Relaxed point defects in MgHf3N (Cmcm)

Each is one defect in a periodic cell, named by the atoms that it adds and removes. Nearby atoms may have rearranged, and its site needn't be the most stable one. Unless it was free, the lattice is the bulk crystal's, which may come from another functional.

One Mg vacancy (Hf36Mg11N12), relaxed in r2SCAN:
59
Lattice="-9.7925 0 0 4.8963 5.9223 9.1859 0 23.689 18.3717" pbc="T T T"
N -6.545 0.013 0.012
N -3.248 0.013 0.012
N -4.896 5.937 4.614
Hf 0 4.45 4.792
Hf -6.524 4.472 4.865
Hf -3.269 4.472 4.865
Hf -4.896 6.243 6.916
Hf -1.623 6.236 6.892
Hf 1.623 6.236 6.892
Mg -6.517 8.834 6.94
Mg -3.276 8.834 6.94
Mg 0 8.827 6.889
Hf -8.165 10.394 8.914
Hf -1.628 10.394 8.914
Hf -4.896 10.372 8.987
N -6.534 11.84 9.192
N -3.258 11.84 9.192
Hf 0 7.371 9.459
Hf -3.276 7.384 9.569
Hf 3.276 7.384 9.569
Mg -1.587 8.979 11.482
Mg 1.587 8.979 11.482
Hf -6.54 11.517 11.482
Hf -3.252 11.517 11.482
Hf 0 11.587 11.482
Hf -4.896 13.295 13.49
Hf -1.633 13.314 13.534
Hf 1.633 13.314 13.534
N -3.258 11.84 13.773
N 3.258 11.84 13.773
Hf -6.533 16.308 14.07
Hf -3.26 16.308 14.07
Hf 0 16.31 14.06
Hf -4.896 18.087 16.049
Hf -1.623 18.081 16.073
Hf 1.623 18.081 16.073
Mg 0 20.672 16.075
Hf -8.156 22.23 18.08
Hf -4.896 22.233 18.091
Hf -1.637 22.23 18.08
N -4.896 17.782 18.351
N 0 23.692 18.413
Hf -3.263 19.237 18.616
Hf 3.263 19.237 18.616
Hf 0 19.217 18.66
Mg -1.661 20.747 20.668
Mg 1.661 20.747 20.668
Mg -4.896 20.76 20.668
Hf -6.513 23.342 20.668
Hf -3.28 23.342 20.668
Hf 0 23.253 20.668
Hf -1.62 25.151 22.582
Hf 1.62 25.151 22.582
Hf -4.896 25.138 22.692
N 0 23.692 22.924
N -3.248 23.702 22.953
N 3.248 23.702 22.953
Mg -1.62 26.6 25.211
Mg 1.62 26.6 25.211
